Relaxed structures from a DFT study of B on Si's site at the double Shockley stacking fault (6,2) on (0001) in SiC (P63mc); 4H polytype

They can include metastable forms, forms that only their symmetry keeps from distorting, and reference structures, such as a clean host or a free molecule. Many lattices were held, and may come from another functional. Learned potentials proposed many of the starting structures, and made any amorphous part.

A periodic cell with the fault and a point defect at one site (1 B, 144 C and 143 Si atoms, charge -1), relaxed in r2SCAN:
288
Lattice="9.2277 -5.3276 0 0 10.6552 0 -1.538 0.8879 30.1994" pbc="T T T"
Si 4.615 -2.664 -0.001
Si 7.691 -2.664 -0.001
Si 0.002 0 -0.001
Si 3.077 -0.001 -0.001
Si 6.153 -0.001 -0.001
Si 1.54 2.663 -0.001
Si 4.615 2.663 -0.001
Si 7.692 2.663 -0.001
Si 0.002 5.327 -0.002
Si 3.077 5.327 -0.001
Si 6.153 5.327 -0.001
Si 1.54 7.991 -0.001
C 4.616 -2.665 1.891
C 7.692 -2.665 1.89
C 0.002 -0.001 1.89
C 3.078 -0.001 1.891
C 6.154 -0.001 1.89
C 1.54 2.663 1.891
C 4.616 2.663 1.891
C 7.692 2.663 1.89
C 0.002 5.327 1.89
C 3.078 5.327 1.89
C 6.154 5.327 1.89
C 1.54 7.99 1.891
Si 7.692 -4.441 2.522
Si 3.078 -1.777 2.522
Si 6.154 -1.777 2.522
Si 1.54 0.887 2.521
Si 4.616 0.887 2.522
Si 7.692 0.887 2.521
Si 0.002 3.551 2.521
Si 3.078 3.551 2.522
Si 6.154 3.551 2.521
Si 1.54 6.215 2.521
Si 4.616 6.215 2.521
Si 0.002 8.879 2.522
C 7.692 -4.441 4.417
C 3.078 -1.777 4.417
C 6.153 -1.777 4.417
C 1.54 0.887 4.417
C 4.616 0.887 4.417
C 7.692 0.887 4.416
C 0.002 3.551 4.416
C 3.078 3.551 4.417
C 6.154 3.551 4.416
C 1.54 6.215 4.417
C 4.616 6.215 4.417
C 0.002 8.879 4.417
Si 4.615 -2.665 5.043
Si 7.691 -2.664 5.043
Si 0.002 -0.001 5.043
Si 3.077 -0.001 5.043
Si 6.153 -0.001 5.043
Si 1.539 2.663 5.043
Si 4.615 2.663 5.043
Si 7.691 2.663 5.043
Si 0.001 5.327 5.043
Si 3.078 5.327 5.043
Si 6.153 5.327 5.043
Si 1.54 7.991 5.043
C 4.614 -2.664 6.93
C 7.69 -2.664 6.929
C 0.001 0 6.93
C 3.076 0 6.929
C 6.152 0 6.929
C 1.538 2.663 6.93
C 4.615 2.663 6.929
C 7.69 2.663 6.93
C 0.001 5.327 6.929
C 3.077 5.327 6.93
C 6.152 5.327 6.93
C 1.539 7.991 6.929
Si 6.152 -3.552 7.565
Si 1.539 -0.888 7.565
Si 4.614 -0.888 7.564
Si 7.69 -0.888 7.565
Si 0 1.776 7.565
Si 3.077 1.776 7.565
Si 6.152 1.776 7.565
Si 1.539 4.439 7.565
Si 4.615 4.439 7.565
Si 7.69 4.439 7.565
Si 0.001 7.103 7.565
Si 3.076 7.103 7.565
C 6.152 -3.551 9.456
C 1.538 -0.888 9.456
C 4.614 -0.888 9.456
C 7.69 -0.888 9.456
C 0 1.776 9.457
C 3.076 1.776 9.456
C 6.152 1.776 9.456
C 1.538 4.439 9.456
C 4.614 4.44 9.456
C 7.69 4.44 9.456
C 0 7.103 9.456
C 3.076 7.103 9.456
Si 4.614 -2.664 10.087
Si 7.69 -2.663 10.088
Si 0 0 10.087
Si 3.076 0 10.087
Si 6.152 0 10.087
Si 1.538 2.664 10.087
Si 4.614 2.664 10.088
Si 7.69 2.664 10.087
Si 0 5.327 10.087
Si 3.076 5.327 10.087
Si 6.153 5.328 10.087
Si 1.538 7.991 10.088
C 4.613 -2.664 11.97
C 7.689 -2.663 11.972
C 0 0 11.97
C 3.076 0 11.97
C 6.151 0 11.97
C 1.538 2.664 11.97
C 4.615 2.664 11.971
C 7.691 2.664 11.97
C 0 5.327 11.97
C 3.076 5.327 11.97
C 6.153 5.328 11.97
C 1.538 7.99 11.971
Si 7.69 -4.44 12.605
Si 3.076 -1.776 12.605
Si 6.15 -1.775 12.606
Si 1.538 0.888 12.605
Si 4.614 0.888 12.605
Si 7.69 0.888 12.603
Si 0 3.551 12.606
Si 3.076 3.551 12.605
Si 6.154 3.553 12.606
Si 1.538 6.213 12.606
Si 4.614 6.216 12.603
Si 0.001 8.879 12.605
C 7.69 -4.439 14.487
C 6.148 -1.774 14.489
C 1.538 0.888 14.486
C 4.613 0.889 14.487
C 7.69 0.888 14.484
C -0.001 3.551 14.487
C 3.076 3.551 14.487
C 6.155 3.554 14.489
C 1.538 6.211 14.489
C 4.614 6.215 14.485
C 0.001 8.879 14.487
C 3.075 8.879 14.487
Si 6.151 -3.551 15.12
Si 1.538 -0.887 15.125
Si 4.608 -0.885 15.128
Si 7.688 -0.888 15.12
Si 0.001 1.775 15.125
Si 3.074 1.775 15.125
Si 6.152 1.777 15.12
Si 1.538 4.433 15.128
Si 4.615 4.439 15.12
Si 7.696 4.443 15.128
Si 0 7.102 15.12
Si 3.075 7.102 15.12
C 6.15 -3.55 17
C 1.538 -0.887 17
C 4.602 -0.882 17.012
C 7.687 -0.888 17
C 0 1.775 17
C 3.075 1.775 17
C 6.153 1.778 17
C 1.538 4.426 17.011
C 4.617 4.44 17
C 7.701 4.446 17.011
C 0.001 7.101 17
C 3.075 7.1 17
Si 4.61 -2.66 17.632
Si 7.693 -2.666 17.631
Si 6.146 0.001 17.633
Si 4.611 2.662 17.631
Si 7.693 2.668 17.633
Si 0.002 5.322 17.633
Si 3.074 5.322 17.633
Si 6.158 5.328 17.633
Si 1.538 7.995 17.631
Si 0.021 0.012 17.671
Si 3.054 0.012 17.671
Si 1.538 2.639 17.671
C 4.602 -2.654 19.513
C 7.688 -2.663 19.512
C 6.137 0.005 19.513
C 0.095 0.055 19.549
C 2.98 0.055 19.549
C 1.537 2.554 19.549
C 4.615 2.665 19.511
C 7.701 2.674 19.513
C 0.003 5.313 19.513
C 3.072 5.313 19.513
C 6.166 5.332 19.513
C 1.537 7.99 19.511
Si 7.737 -4.443 20.13
Si 6.15 -1.775 20.131
Si 3.055 -1.733 20.13
B 1.537 0.888 20.132
Si 4.566 0.884 20.13
Si 7.689 0.888 20.132
Si 0.026 3.513 20.13
Si 3.048 3.513 20.13
Si 6.152 3.552 20.131
Si 1.537 6.215 20.131
Si 4.613 6.215 20.133
Si 0.02 8.923 20.13
C 1.537 0.889 21.906
C 7.69 -4.439 22.019
C 3.073 -1.774 22.019
C 6.151 -1.775 22.02
C 4.611 0.889 22.019
C 7.689 0.889 22.021
C -0.001 3.551 22.019
C 3.075 3.551 22.019
C 6.151 3.552 22.019
C 1.537 6.216 22.02
C 4.612 6.216 22.021
C 0 8.881 22.019
Si 6.156 -3.553 22.641
Si 1.537 -0.854 22.608
Si 4.61 -0.886 22.64
Si 7.692 -0.891 22.641
Si 0.027 1.76 22.608
Si 3.046 1.76 22.608
Si 6.145 1.775 22.64
Si 1.537 4.436 22.64
Si 4.609 4.437 22.641
Si 7.692 4.442 22.64
Si 0 7.109 22.64
Si 3.073 7.109 22.641
C 6.152 -3.552 24.54
C 1.538 -0.881 24.526
C 4.614 -0.889 24.539
C 7.69 -0.889 24.54
C 0.006 1.773 24.526
C 3.07 1.772 24.526
C 6.151 1.776 24.54
C 1.538 4.441 24.54
C 4.613 4.439 24.54
C 7.689 4.439 24.54
C 0 7.104 24.54
C 3.075 7.104 24.54
Si 7.696 -4.438 25.151
Si 3.071 -1.772 25.151
Si 6.151 -1.776 25.157
Si 1.538 0.888 25.152
Si 4.608 0.889 25.151
Si 7.69 0.888 25.157
Si 0.002 3.546 25.151
Si 3.074 3.546 25.151
Si 6.152 3.552 25.157
Si 1.538 6.215 25.157
Si 4.614 6.215 25.157
Si 0.004 8.883 25.151
C 7.692 -4.439 27.048
C 3.075 -1.776 27.048
C 1.539 0.887 27.05
C 4.613 0.888 27.048
C 0.001 3.55 27.048
C 3.077 3.55 27.048
C 0.002 8.88 27.049
C 6.152 -1.776 27.051
C 7.691 0.887 27.051
C 6.153 3.551 27.051
C 1.539 6.215 27.051
C 4.615 6.215 27.051
Si 4.614 -2.664 27.677
Si 7.691 -2.664 27.677
Si 0.002 0 27.677
Si 3.076 0 27.676
Si 6.152 0 27.677
Si 1.539 2.662 27.677
Si 4.615 2.663 27.677
Si 7.692 2.664 27.677
Si 0.001 5.326 27.677
Si 3.077 5.326 27.677
Si 6.154 5.328 27.677
Si 1.539 7.991 27.677
C 4.615 -2.664 29.576
C 7.691 -2.664 29.577
C 0.001 -0.001 29.577
C 3.077 -0.001 29.577
C 6.153 0 29.576
C 1.54 2.663 29.577
C 4.615 2.663 29.577
C 7.692 2.663 29.576
C 0.002 5.326 29.576
C 3.078 5.326 29.576
C 6.154 5.327 29.576
C 1.539 7.991 29.577

A periodic cell with the fault and a point defect at one site (1 B, 144 C and 143 Si atoms, charge -1), relaxed in r2SCAN:
288
Lattice="9.2277 -5.3276 0 0 10.6552 0 -1.538 0.8879 30.1994" pbc="T T T"
Si 4.61 -2.659 0.019
Si 7.692 -2.665 0.017
Si 6.146 0.002 0.019
Si 4.612 2.663 0.017
Si 7.694 2.669 0.019
Si 0.002 5.322 0.019
Si 3.074 5.322 0.019
Si 6.158 5.33 0.019
Si 1.538 7.995 0.017
Si 0.021 0.013 0.059
Si 3.055 0.013 0.059
Si 1.538 2.64 0.059
C 4.602 -2.653 1.899
C 7.687 -2.662 1.895
C 6.137 0.006 1.899
C 0.096 0.056 1.936
C 2.981 0.055 1.936
C 1.538 2.554 1.936
C 4.617 2.666 1.895
C 7.703 2.674 1.899
C 0.004 5.312 1.899
C 3.074 5.312 1.899
C 6.168 5.333 1.899
C 1.539 7.988 1.895
Si 7.737 -4.439 2.522
Si 6.15 -1.774 2.523
Si 3.053 -1.735 2.522
B 1.538 0.888 2.522
Si 4.567 0.888 2.522
Si 7.69 0.888 2.524
Si 0.024 3.512 2.522
Si 3.053 3.512 2.522
Si 6.155 3.553 2.523
Si 1.539 6.213 2.523
Si 4.615 6.216 2.524
Si 0.024 8.92 2.522
C 1.538 0.888 4.303
C 7.691 -4.437 4.416
C 3.074 -1.776 4.416
C 6.151 -1.775 4.417
C 4.613 0.891 4.416
C 7.69 0.888 4.417
C -0.001 3.55 4.416
C 3.078 3.55 4.416
C 6.154 3.553 4.417
C 1.539 6.214 4.417
C 4.615 6.216 4.417
C 0.003 8.879 4.416
Si 4.609 -2.66 5.03
Si 7.692 -2.664 5.031
Si 0.028 0.016 4.996
Si 3.048 0.017 4.996
Si 6.147 0.003 5.03
Si 1.538 2.632 4.996
Si 4.613 2.663 5.031
Si 7.695 2.667 5.03
Si 0.001 5.322 5.03
Si 3.076 5.322 5.03
Si 6.158 5.331 5.03
Si 1.538 7.994 5.031
C 4.612 -2.663 6.923
C 7.689 -2.663 6.924
C 0.006 0.004 6.908
C 3.07 0.004 6.908
C 6.151 0.002 6.923
C 1.538 2.658 6.908
C 4.614 2.665 6.925
C 7.691 2.665 6.923
C -0.001 5.327 6.923
C 3.076 5.327 6.923
C 6.153 5.329 6.923
C 1.538 7.991 6.925
Si 6.152 -3.55 7.548
Si 1.538 -0.883 7.541
Si 4.607 -0.883 7.54
Si 7.689 -0.888 7.548
Si 0.003 1.774 7.541
Si 3.072 1.775 7.541
Si 6.152 1.778 7.548
Si 1.538 4.433 7.54
Si 4.615 4.44 7.548
Si 7.696 4.444 7.54
Si 0.001 7.103 7.548
Si 3.075 7.103 7.548
C 6.151 -3.551 9.448
C 1.538 -0.887 9.445
C 4.612 -0.886 9.443
C 7.689 -0.887 9.448
C 0 1.776 9.445
C 3.075 1.776 9.445
C 6.152 1.777 9.448
C 1.538 4.438 9.443
C 4.614 4.44 9.448
C 7.692 4.441 9.443
C 0 7.103 9.448
C 3.075 7.103 9.448
Si 4.613 -2.662 10.066
Si 7.69 -2.664 10.066
Si 0.001 0.001 10.065
Si 3.075 0.001 10.065
Si 6.15 0 10.066
Si 1.538 2.663 10.065
Si 4.613 2.664 10.066
Si 7.69 2.665 10.066
Si 0 5.327 10.066
Si 3.075 5.327 10.066
Si 6.153 5.328 10.066
Si 1.538 7.993 10.066
C 4.614 -2.663 11.96
C 7.69 -2.664 11.96
C 0 0 11.96
C 3.076 0 11.96
C 6.151 0 11.96
C 1.538 2.664 11.96
C 4.614 2.664 11.96
C 7.69 2.665 11.96
C 0 5.327 11.96
C 3.076 5.328 11.96
C 6.152 5.328 11.96
C 1.538 7.992 11.96
Si 7.69 -4.44 12.584
Si 3.076 -1.775 12.584
Si 6.152 -1.776 12.584
Si 1.538 0.888 12.584
Si 4.614 0.888 12.584
Si 7.69 0.888 12.583
Si 0 3.552 12.584
Si 3.076 3.552 12.584
Si 6.152 3.552 12.584
Si 1.538 6.216 12.584
Si 4.614 6.216 12.583
Si 0 8.88 12.584
C 7.69 -4.44 14.477
C 3.076 -1.776 14.477
C 6.152 -1.776 14.477
C 1.538 0.888 14.477
C 4.614 0.888 14.477
C 7.69 0.888 14.476
C 0.001 3.552 14.477
C 3.076 3.552 14.477
C 6.152 3.552 14.477
C 1.539 6.216 14.477
C 4.614 6.216 14.476
C 0.001 8.879 14.477
Si 6.152 -3.552 15.102
Si 1.538 -0.888 15.103
Si 4.614 -0.888 15.103
Si 7.69 -0.888 15.102
Si 0.001 1.776 15.103
Si 3.076 1.776 15.103
Si 6.152 1.776 15.102
Si 1.538 4.44 15.103
Si 4.614 4.44 15.102
Si 7.69 4.44 15.103
Si 0 7.104 15.102
Si 3.076 7.104 15.102
C 6.152 -3.552 16.993
C 1.539 -0.888 16.993
C 4.615 -0.888 16.993
C 7.69 -0.888 16.993
C 0.001 1.776 16.993
C 3.077 1.776 16.993
C 6.153 1.776 16.993
C 1.539 4.44 16.993
C 4.615 4.44 16.993
C 7.69 4.44 16.993
C 0.001 7.103 16.993
C 3.077 7.103 16.993
Si 4.614 -2.664 17.621
Si 7.69 -2.664 17.621
Si 0.001 0 17.621
Si 3.077 0 17.621
Si 6.152 0 17.621
Si 1.539 2.664 17.621
Si 4.614 2.664 17.621
Si 7.69 2.664 17.621
Si 0.001 5.328 17.621
Si 3.076 5.328 17.621
Si 6.152 5.328 17.621
Si 1.539 7.991 17.621
C 4.614 -2.663 19.509
C 7.69 -2.663 19.509
C 0 0 19.508
C 3.076 0 19.509
C 6.152 0 19.509
C 1.538 2.664 19.509
C 4.614 2.664 19.509
C 7.69 2.664 19.509
C 0 5.328 19.509
C 3.076 5.328 19.509
C 6.152 5.328 19.509
C 1.538 7.992 19.509
Si 7.69 -4.439 20.138
Si 3.076 -1.776 20.139
Si 6.152 -1.775 20.138
Si 1.538 0.888 20.138
Si 4.614 0.888 20.139
Si 7.69 0.889 20.139
Si 0 3.552 20.138
Si 3.076 3.552 20.138
Si 6.152 3.552 20.139
Si 1.538 6.216 20.139
Si 4.614 6.216 20.139
Si 0 8.88 20.138
C 7.689 -4.439 22.023
C 3.075 -1.775 22.024
C 6.151 -1.775 22.023
C 1.537 0.889 22.023
C 4.613 0.889 22.024
C 7.689 0.889 22.024
C -0.001 3.553 22.023
C 3.075 3.553 22.023
C 6.151 3.553 22.024
C 1.537 6.217 22.024
C 4.613 6.217 22.024
C -0.001 8.88 22.023
Si 6.151 -3.551 22.66
Si 1.537 -0.887 22.66
Si 4.613 -0.887 22.661
Si 7.689 -0.887 22.66
Si -0.001 1.777 22.66
Si 3.075 1.777 22.66
Si 6.151 1.777 22.661
Si 1.537 4.441 22.66
Si 4.613 4.441 22.661
Si 7.689 4.441 22.66
Si -0.001 7.104 22.661
Si 3.075 7.104 22.661
C 6.152 -3.551 24.549
C 1.537 -0.887 24.549
C 7.689 -0.887 24.549
C 0 1.777 24.549
C 3.075 1.777 24.549
C 1.537 4.44 24.549
C 7.689 4.441 24.549
C 4.613 -0.887 24.55
C 6.151 1.777 24.552
C 4.613 4.441 24.55
C 0 7.104 24.55
C 3.075 7.104 24.552
Si 7.69 -4.439 25.182
Si 3.075 -1.774 25.183
Si 6.152 -1.775 25.182
Si 1.537 0.889 25.182
Si 4.612 0.889 25.183
Si 7.69 0.888 25.183
Si 0 3.552 25.182
Si 3.075 3.552 25.182
Si 6.152 3.554 25.183
Si 1.537 6.216 25.183
Si 4.615 6.216 25.183
Si 0 8.881 25.182
C 7.691 -4.438 27.061
C 3.075 -1.773 27.065
C 6.152 -1.775 27.063
C 1.536 0.89 27.061
C 4.611 0.889 27.065
C 7.691 0.887 27.065
C 0 3.551 27.061
C 3.076 3.552 27.063
C 6.153 3.555 27.065
C 1.537 6.214 27.065
C 4.616 6.216 27.065
C 0 8.88 27.063
Si 4.613 -2.662 27.702
Si 7.692 -2.664 27.706
Si 0 0.003 27.706
Si 3.07 0.004 27.71
Si 6.151 0.001 27.702
Si 1.536 2.663 27.706
Si 4.614 2.666 27.702
Si 7.691 2.664 27.702
Si 0 5.321 27.71
Si 3.077 5.328 27.702
Si 6.158 5.332 27.71
Si 1.537 7.991 27.702
C 4.612 -2.661 29.588
C 7.691 -2.664 29.588
C 0 0.001 29.588
C 3.064 0.007 29.599
C 6.149 0.001 29.588
C 1.538 2.664 29.588
C 4.616 2.667 29.588
C 7.691 2.661 29.588
C 0 5.314 29.599
C 3.079 5.329 29.588
C 6.164 5.335 29.599
C 1.537 7.989 29.588

A periodic cell with the fault and a point defect at one site (1 B, 144 C and 143 Si atoms, charge -1), relaxed in r2SCAN:
288
Lattice="9.2277 -5.3276 0 0 10.6552 0 -1.538 0.8879 30.1994" pbc="T T T"
Si 4.612 -2.663 0.005
Si 7.717 -2.703 0.003
B 0.001 0 0.017
Si 3.028 -0.003 0.003
Si 6.152 0 0.004
Si 1.512 2.624 0.003
Si 4.616 2.665 0.005
Si 7.711 2.707 0.003
Si 0 5.326 0.005
Si 3.076 5.328 0.004
Si 6.2 5.324 0.003
Si 1.517 8.035 0.003
C 0.001 0 1.78
C 4.614 -2.664 1.893
C 7.691 -2.665 1.892
C 3.076 0.001 1.892
C 6.153 0 1.892
C 1.539 2.662 1.892
C 4.616 2.665 1.893
C 7.692 2.665 1.892
C 0.001 5.327 1.893
C 3.076 5.328 1.893
C 6.154 5.329 1.892
C 1.538 7.993 1.892
Si 7.719 -4.456 2.482
Si 3.073 -1.774 2.513
Si 6.156 -1.779 2.513
Si 1.511 0.872 2.482
Si 4.61 0.887 2.513
Si 7.692 0.893 2.513
Si 0.001 3.548 2.513
Si 3.073 3.548 2.513
Si 6.156 3.554 2.513
Si 1.537 6.221 2.513
Si 4.619 6.214 2.513
Si 0.001 8.912 2.482
C 7.696 -4.443 4.398
C 3.077 -1.776 4.412
C 6.153 -1.776 4.413
C 1.533 0.885 4.398
C 4.614 0.888 4.413
C 7.691 0.889 4.413
C 0.001 3.552 4.412
C 3.076 3.551 4.413
C 6.152 3.552 4.412
C 1.538 6.217 4.413
C 4.615 6.216 4.413
C 0.001 8.887 4.398
Si 4.614 -2.663 5.029
Si 7.692 -2.669 5.023
Si 0.001 0.001 5.025
Si 3.071 0.002 5.023
Si 6.152 0 5.029
Si 1.537 2.659 5.023
Si 4.615 2.664 5.029
Si 7.695 2.668 5.023
Si 0.001 5.328 5.029
Si 3.076 5.328 5.029
Si 6.158 5.33 5.023
Si 1.534 7.996 5.023
C 4.614 -2.663 6.923
C 7.69 -2.665 6.92
C 0 0.001 6.922
C 3.075 0.001 6.92
C 6.152 0.001 6.923
C 1.538 2.663 6.92
C 4.615 2.665 6.923
C 7.692 2.665 6.92
C 0 5.328 6.923
C 3.076 5.328 6.923
C 6.154 5.329 6.92
C 1.537 7.993 6.92
Si 6.152 -3.551 7.549
Si 1.538 -0.887 7.548
Si 4.613 -0.887 7.548
Si 7.69 -0.889 7.548
Si 0 1.776 7.548
Si 3.076 1.776 7.549
Si 6.153 1.777 7.548
Si 1.538 4.439 7.548
Si 4.616 4.441 7.548
Si 7.691 4.441 7.548
Si 0 7.104 7.549
Si 3.075 7.105 7.548
C 6.152 -3.551 9.448
C 1.538 -0.887 9.448
C 4.614 -0.887 9.447
C 7.69 -0.888 9.447
C 0 1.776 9.448
C 3.076 1.777 9.448
C 6.153 1.777 9.447
C 1.539 4.44 9.447
C 4.615 4.441 9.447
C 7.69 4.44 9.448
C 0 7.104 9.448
C 3.076 7.104 9.447
Si 4.614 -2.663 10.069
Si 7.69 -2.664 10.07
Si 0 0.001 10.07
Si 3.076 0.001 10.07
Si 6.152 0.001 10.069
Si 1.538 2.664 10.07
Si 4.615 2.665 10.07
Si 7.691 2.664 10.07
Si 0 5.327 10.069
Si 3.076 5.328 10.069
Si 6.152 5.328 10.07
Si 1.538 7.992 10.07
C 4.614 -2.663 11.961
C 7.69 -2.663 11.962
C 0.001 0 11.962
C 3.077 0.001 11.962
C 6.152 0.001 11.961
C 1.539 2.664 11.962
C 4.615 2.664 11.961
C 7.69 2.664 11.962
C 0.001 5.328 11.961
C 3.077 5.328 11.961
C 6.152 5.328 11.962
C 1.538 7.992 11.962
Si 7.69 -4.439 12.588
Si 3.076 -1.775 12.588
Si 6.152 -1.775 12.588
Si 1.539 0.888 12.588
Si 4.615 0.889 12.588
Si 7.69 0.888 12.588
Si 0.001 3.552 12.588
Si 3.077 3.552 12.588
Si 6.153 3.552 12.588
Si 1.539 6.216 12.588
Si 4.614 6.216 12.588
Si 0.001 8.88 12.588
C 7.69 -4.439 14.478
C 3.077 -1.776 14.478
C 6.153 -1.775 14.478
C 1.539 0.888 14.478
C 4.615 0.888 14.478
C 7.691 0.888 14.478
C 0.001 3.552 14.478
C 3.077 3.552 14.478
C 6.153 3.552 14.479
C 1.539 6.216 14.478
C 4.615 6.216 14.478
C 0.001 8.879 14.478
Si 6.153 -3.551 15.106
Si 1.539 -0.888 15.107
Si 4.615 -0.888 15.106
Si 7.691 -0.888 15.107
Si 0.001 1.776 15.106
Si 3.077 1.776 15.107
Si 6.153 1.776 15.107
Si 1.539 4.44 15.107
Si 4.615 4.44 15.107
Si 7.691 4.44 15.106
Si 0.001 7.104 15.107
Si 3.077 7.104 15.107
C 6.153 -3.551 16.994
C 1.539 -0.888 16.995
C 4.615 -0.888 16.994
C 7.691 -0.888 16.995
C 0.001 1.776 16.994
C 3.077 1.776 16.995
C 6.153 1.776 16.995
C 1.539 4.44 16.995
C 4.615 4.44 16.995
C 7.691 4.44 16.994
C 0.001 7.103 16.995
C 3.077 7.103 16.995
Si 4.615 -2.664 17.624
Si 7.691 -2.664 17.624
Si 0.001 0 17.624
Si 3.077 0 17.625
Si 6.153 0 17.625
Si 1.539 2.664 17.624
Si 4.615 2.664 17.625
Si 7.691 2.664 17.624
Si 0.001 5.328 17.625
Si 3.077 5.328 17.625
Si 6.153 5.328 17.624
Si 1.539 7.991 17.625
C 4.614 -2.663 19.51
C 7.69 -2.663 19.51
C 0 0 19.51
C 3.076 0 19.51
C 6.152 0.001 19.511
C 1.538 2.664 19.51
C 4.614 2.664 19.511
C 7.69 2.664 19.51
C 0 5.328 19.51
C 3.076 5.328 19.511
C 6.152 5.328 19.51
C 1.538 7.992 19.511
Si 7.69 -4.439 20.141
Si 3.076 -1.775 20.143
Si 6.152 -1.775 20.142
Si 1.538 0.888 20.142
Si 4.614 0.889 20.143
Si 7.69 0.888 20.143
Si 0 3.552 20.142
Si 3.076 3.552 20.143
Si 6.152 3.552 20.142
Si 1.538 6.216 20.143
Si 4.614 6.216 20.142
Si 0 8.88 20.142
C 7.689 -4.439 22.023
C 3.076 -1.775 22.026
C 6.151 -1.775 22.024
C 1.538 0.889 22.024
C 4.613 0.889 22.026
C 7.689 0.889 22.026
C -0.001 3.553 22.024
C 3.075 3.553 22.026
C 6.151 3.553 22.024
C 1.537 6.216 22.026
C 4.613 6.216 22.024
C 0 8.88 22.024
Si 6.151 -3.551 22.663
Si 1.537 -0.887 22.664
Si 4.614 -0.887 22.665
Si 7.689 -0.888 22.664
Si 0 1.777 22.663
Si 3.075 1.776 22.665
Si 6.151 1.778 22.665
Si 1.537 4.44 22.665
Si 4.614 4.441 22.664
Si 7.689 4.44 22.663
Si 0 7.105 22.665
Si 3.076 7.104 22.665
C 6.151 -3.551 24.549
C -0.001 1.777 24.548
C 7.689 4.441 24.549
C 1.537 -0.887 24.551
C 4.615 -0.888 24.553
C 7.689 -0.887 24.551
C 3.073 1.776 24.553
C 6.151 1.779 24.553
C 1.535 4.44 24.553
C 4.614 4.441 24.551
C -0.001 7.107 24.553
C 3.077 7.103 24.553
Si 7.689 -4.439 25.184
Si 3.076 -1.775 25.184
Si 6.154 -1.778 25.189
Si 1.533 0.888 25.189
Si 4.613 0.889 25.185
Si 7.689 0.889 25.184
Si -0.004 3.549 25.189
Si 3.075 3.553 25.184
Si 6.153 3.557 25.189
Si 1.537 6.216 25.185
Si 4.618 6.216 25.189
Si -0.002 8.885 25.189
C 7.69 -4.439 27.049
C 3.075 -1.775 27.062
C 6.157 -1.781 27.069
C 1.53 0.887 27.069
C 4.614 0.889 27.065
C 7.689 0.888 27.063
C -0.006 3.546 27.069
C 3.076 3.553 27.063
C 6.154 3.56 27.069
C 1.538 6.216 27.065
C 4.622 6.215 27.069
C -0.003 8.888 27.069
Si 4.615 -2.664 27.701
Si 7.69 -2.691 27.737
Si -0.024 0.015 27.737
Si 3.069 0.002 27.7
Si 6.153 -0.006 27.7
Si 1.536 2.664 27.701
Si 4.619 2.669 27.7
Si 7.69 2.666 27.701
Si -0.002 5.322 27.7
Si 3.082 5.33 27.7
Si 6.176 5.343 27.737
Si 1.533 7.997 27.7
C 7.69 -2.777 29.624
C 4.612 -2.662 29.587
C 3.061 0.005 29.586
C 6.156 -0.015 29.586
C -0.098 0.057 29.624
C 1.541 2.666 29.586
C 4.626 2.675 29.587
C 7.69 2.662 29.587
C -0.004 5.312 29.587
C 3.092 5.333 29.586
C 6.251 5.385 29.624
C 1.526 8.003 29.586
